Relaxed structures: I4/mmm In(110) on Fd-3m YPt2(111)

12 cells of In(110) on 5 of YPt2(111), with [001] along [1-21]; the film is strained by −1.0% and −3.8% in the plane and +5.3% along its normal. The learned potential PET-MAD placed the film on the substrate, for up to three pairs of terminations. DFT then relaxed up to 6 Å on each side of the interface, with the rest of the substrate held and the rest of the film rigid, and the same atoms of each slab alone.

The interface (In60Pt60Y30), relaxed in r2SCAN+rVV10:
150
Lattice="0 9.348 0 -13.4927 -4.674 0 0 0 38.4" pbc="T T F"
Y -10.788 0 7.596
Y -5.391 0 7.596
Y -13.487 4.674 7.596
Y -8.09 4.674 7.596
Y -2.692 4.674 7.596
Pt -8.103 -1.567 7.947
Pt -10.802 3.107 7.947
Pt -5.405 3.107 7.947
Pt -0.008 3.107 7.947
Pt -2.706 7.782 7.947
Y -10.792 -3.118 8.733
Y -13.49 1.556 8.733
Y -8.093 1.556 8.733
Y -2.696 1.556 8.733
Y -5.395 6.23 8.733
Pt -13.488 -3.11 10.233
Pt -12.152 -0.775 10.228
Pt -9.447 -0.786 10.227
Pt -6.755 -0.775 10.228
Pt -4.05 -0.786 10.227
Pt -10.79 1.564 10.233
Pt -5.393 1.564 10.233
Pt -12.145 3.888 10.227
Pt -9.454 3.899 10.228
Pt -6.748 3.888 10.227
Pt -4.057 3.899 10.228
Pt -1.351 3.888 10.227
Pt -8.091 6.238 10.233
Pt -2.694 6.238 10.233
Pt -1.358 8.573 10.228
Y -10.793 -3.114 11.963
Y -13.491 1.56 11.963
Y -8.094 1.56 11.963
Y -2.697 1.56 11.963
Y -5.396 6.234 11.963
Pt -10.794 0 12.427
Pt -5.397 0 12.427
Pt 0 0 12.427
Pt -8.096 4.674 12.427
Pt -2.699 4.674 12.427
Y -8.096 -1.558 12.978
Y -10.794 3.116 12.978
Y -5.397 3.116 12.978
Y 0 3.116 12.978
Y -2.699 7.79 12.978
Pt -12.129 -3.901 14.611
Pt -10.789 -1.552 14.625
Pt -5.397 -1.554 14.635
Pt -12.128 0.778 14.641
Pt -9.439 0.779 14.602
Pt -4.039 0.777 14.59
Pt -1.332 0.781 14.624
Pt -13.483 3.117 14.636
Pt -8.088 3.121 14.622
Pt -2.692 3.123 14.596
Pt -6.737 5.447 14.626
Pt -9.428 5.455 14.614
Pt -4.032 5.457 14.599
Pt -1.342 5.451 14.591
Pt -6.734 0.78 14.652
Y -8.117 -1.555 16.289
Y -13.477 -1.532 16.296
Y -10.761 3.117 16.299
Y -5.4 3.136 16.302
Y -2.703 7.807 16.28
Pt -2.723 1.577 16.745
Pt -10.788 -3.134 16.78
Pt -8.141 1.569 16.798
Pt -5.349 6.199 16.786
Pt -0.048 6.199 16.793
Y -5.385 -0.017 17.627
Y -13.49 4.649 17.587
Y -2.693 4.756 17.708
Y -10.782 0.048 17.759
Y -8.108 4.692 17.752
Pt -12.161 -2.359 18.921
Pt -9.433 -2.281 18.944
Pt -6.739 -2.303 18.885
Pt -2.697 0.036 18.915
Pt -6.699 2.296 18.928
Pt -12.149 2.38 18.906
Pt -4.024 2.41 18.92
Pt -1.33 2.367 18.878
Pt -13.469 0 19.026
Pt -8.073 0.008 18.977
Pt -9.445 2.382 19.031
Pt -10.798 4.693 18.993
Pt -5.446 4.678 19.008
Pt -4.04 7.049 18.983
Pt -1.354 7.06 18.974
In -0.178 0.921 20.889
In -5.058 1.018 20.964
In -2.575 3.552 21.012
In -11.696 -0.957 21.14
In -7.143 3.709 21.153
In -7.217 -1.297 21.323
In -9.268 0.952 21.299
In -11.326 3.295 21.32
In -9.468 5.747 21.264
In -0.34 6.057 21.33
In -2.674 8.089 21.279
In -4.841 5.888 21.352
In -2.589 1.239 23.345
In -11.691 -3.353 23.51
In -7.076 1.319 23.547
In -0.435 3.552 23.539
In -4.873 -1 23.639
In -4.789 3.495 23.56
In -0.342 8.349 23.624
In -9.382 -1.169 23.68
In -11.622 1.188 23.687
In -9.348 3.57 23.7
In -7.075 5.888 23.666
In -2.615 5.888 23.671
In -11.598 -1.128 26.029
In -7.1 -1.128 26.029
In -9.349 1.209 26.029
In -4.852 1.209 26.029
In -0.354 1.209 26.029
In -11.598 3.546 26.029
In -7.1 3.546 26.029
In -2.603 3.546 26.029
In -9.349 5.883 26.029
In -4.852 5.883 26.029
In -0.354 5.883 26.029
In -2.603 8.22 26.029
In -11.598 -3.471 28.444
In -9.35 -1.134 28.444
In -4.852 -1.134 28.444
In -11.598 1.203 28.444
In -7.101 1.203 28.444
In -2.603 1.203 28.444
In -9.35 3.54 28.444
In -4.852 3.54 28.444
In -0.355 3.54 28.444
In -7.101 5.877 28.444
In -2.603 5.877 28.444
In -0.355 8.214 28.444
In -11.598 -1.129 30.872
In -7.1 -1.129 30.872
In -9.349 1.208 30.872
In -4.852 1.208 30.872
In -0.354 1.208 30.872
In -11.598 3.545 30.872
In -7.1 3.545 30.872
In -2.603 3.545 30.872
In -9.349 5.882 30.872
In -4.852 5.882 30.872
In -0.354 5.882 30.872
In -2.603 8.219 30.872

The strained slab of I4/mmm In(110) alone (In60), relaxed in r2SCAN+rVV10:
60
Lattice="0 9.348 0 -13.4927 -4.674 0 0 0 23.04" pbc="T T F"
In -11.603 -1.144 6.678
In -7.106 -1.144 6.678
In -9.354 1.193 6.678
In -4.857 1.193 6.678
In -0.359 1.193 6.678
In -11.603 3.53 6.678
In -7.106 3.53 6.678
In -2.608 3.53 6.678
In -9.354 5.867 6.678
In -4.857 5.867 6.678
In -0.359 5.867 6.678
In -2.608 8.204 6.678
In -11.604 -3.483 9.106
In -9.355 -1.146 9.106
In -4.857 -1.146 9.106
In -11.604 1.191 9.106
In -7.106 1.191 9.106
In -2.608 1.191 9.106
In -9.355 3.528 9.106
In -4.857 3.528 9.106
In -0.36 3.528 9.106
In -7.106 5.865 9.106
In -2.608 5.865 9.106
In -0.36 8.202 9.106
In -11.602 -1.145 11.519
In -7.105 -1.145 11.519
In -9.353 1.192 11.519
In -4.856 1.192 11.519
In -0.358 1.192 11.519
In -11.602 3.529 11.519
In -7.105 3.529 11.519
In -2.607 3.529 11.519
In -9.353 5.866 11.519
In -4.856 5.866 11.519
In -0.358 5.866 11.519
In -2.607 8.203 11.519
In -11.603 -3.488 13.934
In -9.354 -1.151 13.934
In -4.856 -1.151 13.934
In -11.603 1.186 13.934
In -7.105 1.186 13.934
In -2.607 1.186 13.934
In -9.354 3.523 13.934
In -4.856 3.523 13.934
In -0.359 3.523 13.934
In -7.105 5.86 13.934
In -2.607 5.86 13.934
In -0.359 8.197 13.934
In -11.602 -1.146 16.362
In -7.105 -1.146 16.362
In -9.353 1.191 16.362
In -4.856 1.191 16.362
In -0.358 1.191 16.362
In -11.602 3.528 16.362
In -7.105 3.528 16.362
In -2.607 3.528 16.362
In -9.353 5.865 16.362
In -4.856 5.865 16.362
In -0.358 5.865 16.362
In -2.607 8.202 16.362

The interface (In60Pt60Y30), relaxed in r2SCAN+rVV10:
150
Lattice="0 9.348 0 -13.4927 -4.674 0 0 0 38.4" pbc="T T F"
Pt -12.117 -2.345 7.627
Pt -9.467 -2.347 7.625
Pt -8.096 0.034 7.632
Pt -2.699 0.035 7.632
Pt -12.166 2.327 7.625
Pt -9.419 2.329 7.627
Pt -6.769 2.327 7.625
Pt -4.022 2.329 7.627
Pt -1.372 2.327 7.625
Pt -10.795 4.708 7.632
Pt -5.397 4.708 7.632
Pt 0 4.708 7.632
Pt -6.72 7.003 7.627
Pt -4.07 7.001 7.625
Pt -1.323 7.003 7.627
Y -13.491 -4.671 8.737
Y -10.792 0.003 8.737
Y -5.395 0.002 8.737
Y -8.094 4.676 8.737
Y -2.696 4.676 8.737
Pt -8.097 -1.56 9.752
Pt -10.796 3.114 9.752
Pt -5.398 3.114 9.752
Pt -0.001 3.114 9.752
Pt -2.7 7.788 9.752
Y -10.793 -3.116 10.205
Y -8.094 1.558 10.205
Y -2.697 1.558 10.205
Y -5.396 6.232 10.205
Y 0.001 6.232 10.205
Pt -12.143 -0.779 11.905
Pt -9.445 -0.779 11.905
Pt -6.746 -0.779 11.905
Pt -4.048 -0.779 11.905
Pt -10.794 1.558 11.905
Pt -5.397 1.558 11.905
Pt 0 1.558 11.905
Pt -12.143 3.895 11.905
Pt -9.445 3.895 11.905
Pt -6.746 3.895 11.905
Pt -4.048 3.895 11.905
Pt -1.349 3.895 11.905
Pt -8.096 6.232 11.905
Pt -2.699 6.232 11.905
Pt -1.349 8.569 11.905
Y -10.794 -3.116 13.558
Y -8.096 1.558 13.558
Y -2.699 1.558 13.558
Y -5.397 6.232 13.558
Y 0 6.232 13.558
Pt -13.463 -4.664 14.091
Pt -10.814 0.012 14.092
Pt -5.393 0.034 14.081
Pt -8.102 4.624 14.1
Pt -2.692 4.628 14.104
Y -8.107 -1.563 14.446
Y -2.69 7.782 14.448
Y -10.794 3.118 14.569
Y -5.398 3.118 14.552
Y -0.001 3.119 14.574
Pt -5.389 -1.546 16.227
Pt -12.119 -3.897 16.328
Pt -10.814 -1.569 16.277
Pt -12.16 0.775 16.333
Pt -9.447 0.819 16.269
Pt -6.747 0.821 16.294
Pt -4.042 0.828 16.291
Pt -1.339 0.818 16.265
Pt -13.463 3.106 16.274
Pt -9.449 5.456 16.289
Pt -6.729 5.474 16.253
Pt -4.056 5.469 16.277
Pt -1.337 5.458 16.285
Pt -8.076 3.133 16.396
Pt -2.701 3.135 16.404
Y -8.112 -1.498 17.507
Y -2.666 7.858 17.511
Y -10.68 3.089 17.813
Y -5.378 3.082 17.784
Y -0.111 3.105 17.821
Pt -5.412 6.312 18.538
Pt -10.728 -3.1 18.61
Pt -0.066 6.258 18.608
Pt -8.157 1.432 18.681
Pt -2.641 1.412 18.674
Y -10.83 -0.083 18.837
Y -13.428 4.607 18.833
Y -5.397 -0.09 18.861
Y -7.985 4.894 18.906
Y -2.801 4.912 18.931
In -7.997 -1.233 20.582
In -2.77 8.167 20.574
In -6.845 2.484 20.836
In -3.952 2.476 20.831
In -11.902 -2.204 20.921
In -12.372 2.473 20.912
In -10.439 4.639 20.862
In -0.324 4.64 20.85
In -5.394 5.318 20.997
In -1.23 1.572 21.138
In -9.557 1.537 21.156
In -5.389 -0.158 21.993
In -2.71 5.69 22.538
In -8.071 5.722 22.62
In -9.971 -1.197 23.058
In -0.862 8.121 23.079
In -12.097 -3.853 23.533
In -12.213 0.87 23.524
In -7.673 0.815 23.623
In -3.095 0.851 23.6
In -5.433 3.207 23.564
In -9.747 3.311 23.602
In -1.007 3.319 23.604
In -5.345 6.896 23.665
In -12.08 -1.785 25.945
In -7.583 -1.785 25.945
In -9.831 0.552 25.945
In -5.334 0.552 25.945
In -0.836 0.552 25.945
In -12.08 2.889 25.945
In -7.583 2.889 25.945
In -3.085 2.889 25.945
In -9.831 5.226 25.945
In -5.334 5.226 25.945
In -0.836 5.226 25.945
In -3.085 7.563 25.945
In -12.081 -4.128 28.36
In -9.832 -1.791 28.36
In -5.334 -1.791 28.36
In -12.081 0.546 28.36
In -7.583 0.546 28.36
In -3.086 0.546 28.36
In -9.832 2.883 28.36
In -5.334 2.883 28.36
In -0.837 2.883 28.36
In -7.583 5.22 28.36
In -3.086 5.22 28.36
In -0.837 7.557 28.36
In -12.08 -1.786 30.788
In -7.583 -1.786 30.788
In -9.831 0.551 30.788
In -5.334 0.551 30.788
In -0.836 0.551 30.788
In -12.08 2.888 30.788
In -7.583 2.888 30.788
In -3.085 2.888 30.788
In -9.831 5.225 30.788
In -5.334 5.225 30.788
In -0.836 5.225 30.788
In -3.085 7.562 30.788

The interface (In60Pt60Y30), relaxed in r2SCAN+rVV10:
150
Lattice="0 9.348 0 -13.4927 -4.674 0 0 0 38.4" pbc="T T F"
Pt -13.482 -1.541 7.323
Pt -8.085 -1.541 7.323
Pt -10.784 3.133 7.323
Pt -5.387 3.133 7.323
Pt -2.688 7.807 7.323
Y -10.804 -3.143 7.885
Y -8.105 1.531 7.885
Y -2.708 1.531 7.885
Y -5.407 6.205 7.885
Y -0.01 6.205 7.885
Pt -12.058 -0.969 9.574
Pt -6.661 -0.969 9.574
Pt -9.336 -0.617 9.569
Pt -3.939 -0.617 9.569
Pt -11.001 1.568 9.563
Pt -5.604 1.568 9.563
Pt -0.207 1.568 9.563
Pt -9.359 3.705 9.574
Pt -3.962 3.705 9.574
Pt -12.034 4.058 9.569
Pt -6.637 4.057 9.569
Pt -1.24 4.058 9.569
Pt -8.303 6.242 9.563
Pt -2.906 6.242 9.563
Pt -1.264 8.379 9.574
Y -10.792 -3.119 11.212
Y -13.491 1.555 11.212
Y -8.094 1.555 11.212
Y -2.697 1.555 11.212
Y -5.395 6.229 11.212
Pt -10.797 -0.001 11.726
Pt -5.4 -0.001 11.726
Pt -0.003 -0.001 11.726
Pt -8.098 4.673 11.726
Pt -2.701 4.673 11.726
Y -8.095 -1.561 12.271
Y -10.793 3.113 12.271
Y -5.396 3.113 12.271
Y 0.001 3.113 12.271
Y -2.697 7.787 12.271
Pt -12.143 -3.895 13.907
Pt -10.794 -1.558 13.907
Pt -5.397 -1.558 13.907
Pt -12.143 0.779 13.907
Pt -9.445 0.779 13.907
Pt -6.746 0.779 13.907
Pt -4.048 0.779 13.907
Pt -1.349 0.779 13.907
Pt -8.096 3.116 13.907
Pt -2.699 3.116 13.907
Pt -9.445 5.453 13.907
Pt -6.746 5.453 13.907
Pt -4.048 5.453 13.907
Pt -1.349 5.453 13.907
Pt 0 7.79 13.907
Y -13.481 -1.573 15.582
Y -8.097 -1.563 15.573
Y -10.801 3.104 15.575
Y -5.374 3.113 15.571
Y -2.673 7.775 15.578
Pt -10.8 -3.102 16.106
Pt -8.108 1.557 16.097
Pt -2.688 1.562 16.104
Pt -5.385 6.225 16.097
Pt -0.001 6.237 16.116
Y -5.379 -0.009 16.52
Y -8.096 4.662 16.517
Y -10.796 -0.006 16.593
Y -13.484 4.672 16.613
Y -2.675 4.668 16.6
Pt -12.164 -2.417 18.331
Pt -9.462 -2.292 18.296
Pt -13.406 -0.027 18.296
Pt -8.033 -0.019 18.276
Pt -2.615 -0.025 18.272
Pt -9.473 2.259 18.305
Pt -4.064 2.285 18.289
Pt -12.152 2.377 18.312
Pt -6.752 2.372 18.254
Pt -1.365 2.378 18.31
Pt -10.717 4.646 18.258
Pt -5.328 4.656 18.282
Pt -1.376 6.935 18.334
Pt -6.772 6.956 18.262
Pt -4.054 7.044 18.282
Y -5.405 -0.011 19.655
Y -8.068 4.657 19.652
Y -10.739 -0.021 19.822
Y -13.479 4.664 19.843
Y -2.732 4.668 19.833
In -13.486 -1.557 20.718
In -5.413 3.072 20.744
In -10.744 -3.168 20.814
In -8.057 -1.598 20.751
In -13.479 1.536 20.76
In -2.717 1.525 20.801
In -8.054 1.578 20.801
In -10.76 3.129 20.766
In -5.419 6.251 20.796
In -2.724 7.809 20.761
In -5.106 0.09 22.861
In -8.307 4.758 22.863
In -13.418 -3.248 23.228
In -11.923 -0.087 23.316
In -1.451 4.623 23.334
In -8.741 -0.149 23.42
In -13.401 3.087 23.418
In -4.577 4.533 23.364
In -10.415 2.703 23.826
In -2.906 7.463 23.816
In -10.554 -2.857 23.97
In -2.792 1.76 23.952
In -6.789 2.347 24.003
In -6.523 6.963 24.035
In -13.376 -2.419 26.415
In -8.879 -2.419 26.415
In -11.127 -0.082 26.415
In -6.63 -0.082 26.415
In -2.132 -0.082 26.415
In -13.376 2.255 26.415
In -8.879 2.255 26.415
In -4.381 2.255 26.415
In -11.127 4.592 26.415
In -6.63 4.592 26.415
In -2.132 4.592 26.415
In -4.381 6.929 26.415
In -11.128 -2.424 28.831
In -13.377 -0.087 28.831
In -8.879 -0.087 28.831
In -4.381 -0.087 28.831
In -11.128 2.25 28.831
In -6.63 2.25 28.831
In -2.133 2.25 28.831
In -13.377 4.587 28.831
In -8.879 4.587 28.831
In -4.381 4.587 28.831
In -6.63 6.924 28.831
In -2.133 6.924 28.831
In -13.376 -2.42 31.259
In -8.879 -2.42 31.259
In -11.127 -0.083 31.259
In -6.63 -0.083 31.259
In -2.132 -0.083 31.259
In -13.376 2.254 31.259
In -8.879 2.254 31.259
In -4.381 2.254 31.259
In -11.127 4.591 31.259
In -6.63 4.591 31.259
In -2.132 4.591 31.259
In -4.381 6.928 31.259
